Relaxed crystal structures

SiC (P3m1), relaxed in PBE:
{"group": "P3m1", "cell": {"a": 3.095, "c": 25.314}, "sites": [["Si", "1a", 0, 0, 0], ["Si", "1a", 0, 0, 0.2001], ["Si", "1a", 0, 0, 0.4001], ["Si", "1a", 0, 0, 0.6002], ["Si", "1b", "1/3", "2/3", 0.1001], ["Si", "1b", "1/3", "2/3", 0.5002], ["Si", "1b", "1/3", "2/3", 0.8001], ["Si", "1c", "2/3", "1/3", 0.3001], ["Si", "1c", "2/3", "1/3", 0.7001], ["Si", "1c", "2/3", "1/3", 0.9001], ["C", "1a", 0, 0, 0.075], ["C", "1a", 0, 0, 0.275], ["C", "1a", 0, 0, 0.4751], ["C", "1a", 0, 0, 0.6752], ["C", "1b", "1/3", "2/3", 0.1753], ["C", "1b", "1/3", "2/3", 0.5754], ["C", "1b", "1/3", "2/3", 0.8753], ["C", "1c", "2/3", "1/3", 0.3753], ["C", "1c", "2/3", "1/3", 0.7751], ["C", "1c", "2/3", "1/3", 0.9751]]}

WC (P-6m2), relaxed in PBE:
{"group": "P-6m2", "cell": {"a": 2.922, "c": 2.847}, "sites": [["W", "1a", 0, 0, 0], ["C", "1d", "1/3", "2/3", 0.5]]}

Be2C (Fm-3m), relaxed in PBE:
{"group": "Fm-3m", "cell": {"a": 4.328}, "sites": [["C", "4a", 0, 0, 0], ["Be", "8c", 0.25, 0.25, 0.25]]}

BeB2C2 (Pbcm), no spin, relaxed in PBE:
{"group": "Pbcm", "cell": {"a": 4.703, "b": 6.173, "c": 5.422}, "sites": [["Be", "4d", 0.8439, 0.436, 0.25], ["C", "4d", 0.1792, 0.2319, 0.25], ["B", "4d", 0.5118, 0.2302, 0.25], ["C", "4c", 0.6825, 0.25, 0], ["B", "4c", 1.0194, 0.25, 0]]}

VWC2 (P63/mmc), relaxed in PBE:
{"group": "P6_3/mmc", "cell": {"a": 2.97, "c": 10.196}, "sites": [["V", "2a", 0, 0, 0], ["W", "2c", "1/3", "2/3", 0.25], ["C", "4f", "1/3", "2/3", 0.6194]]}

Ti3V2B4C3 (P-3m1), relaxed in PBE:
{"group": "P-3m1", "cell": {"a": 3.004, "c": 13.757}, "sites": [["Ti", "1a", 0, 0, 0], ["Ti", "2c", 0, 0, 0.2389], ["B", "2d", "1/3", "2/3", 0.1156], ["B", "2d", "1/3", "2/3", 0.8817], ["C", "2d", "1/3", "2/3", 0.3284], ["V", "2d", "1/3", "2/3", 0.589], ["C", "1b", 0, 0, 0.5]]}

BeB2C2 (P63/mmc), no spin, relaxed in PBE:
{"group": "P6_3/mmc", "cell": {"a": 5.432, "c": 6.15}, "sites": [["Be", "4f", "1/3", "2/3", 0.4543], ["C", "2d", "1/3", "2/3", 0.75], ["B", "2b", 0, 0, 0.25], ["C", "6h", 0.1697, 0.3394, 0.25], ["B", "6h", 0.5011, 0.0022, 0.25]]}

Be2BC (R-3m), relaxed in PBE:
{"group": "R-3m", "cell": {"a": 3.041, "c": 20.115}, "sites": [["Be", "6c", 0, 0, 0.0939], ["Be", "6c", 0, 0, 0.364], ["B", "6c", 0, 0, 0.1832], ["C", "6c", 0, 0, 0.2716]]}

Be2BC (P-3m1), no spin, relaxed in PBE:
{"group": "P-3m1", "cell": {"a": 3.031, "c": 6.614}, "sites": [["C", "2d", "1/3", "2/3", 0.1874], ["Be", "2d", "1/3", "2/3", 0.9064], ["Be", "2c", 0, 0, 0.2979], ["B", "2d", "1/3", "2/3", 0.4609]]}

Be7B2C3 (R3m), relaxed in PBE:
{"group": "R3m", "cell": {"a": 3.049, "c": 30.27}, "sites": [["B", "3a", 0, 0, 0], ["B", "3a", 0, 0, 0.3158], ["C", "3a", 0, 0, 0.2526], ["C", "3a", 0, 0, 0.5031], ["C", "3a", 0, 0, 0.7537], ["Be", "3a", 0, 0, 0.0663], ["Be", "3a", 0, 0, 0.1899], ["Be", "3a", 0, 0, 0.4406], ["Be", "3a", 0, 0, 0.565], ["Be", "3a", 0, 0, 0.691], ["Be", "3a", 0, 0, 0.8154], ["Be", "3a", 0, 0, 0.939]]}

TaBeBC (P-3m1), relaxed in PBE:
{"group": "P-3m1", "cell": {"a": 3.088, "c": 8.543}, "sites": [["Ta", "2c", 0, 0, 0.3084], ["C", "2d", "1/3", "2/3", 0.1408], ["Be", "2d", "1/3", "2/3", 0.923], ["B", "2d", "1/3", "2/3", 0.5009]]}

TaBe2C2 (P-3m1), no spin, relaxed in PBE:
{"group": "P-3m1", "cell": {"a": 3.083, "c": 5.232}, "sites": [["Ta", "1a", 0, 0, 0], ["C", "2d", "1/3", "2/3", 0.2697], ["Be", "2d", "1/3", "2/3", 0.6283]]}
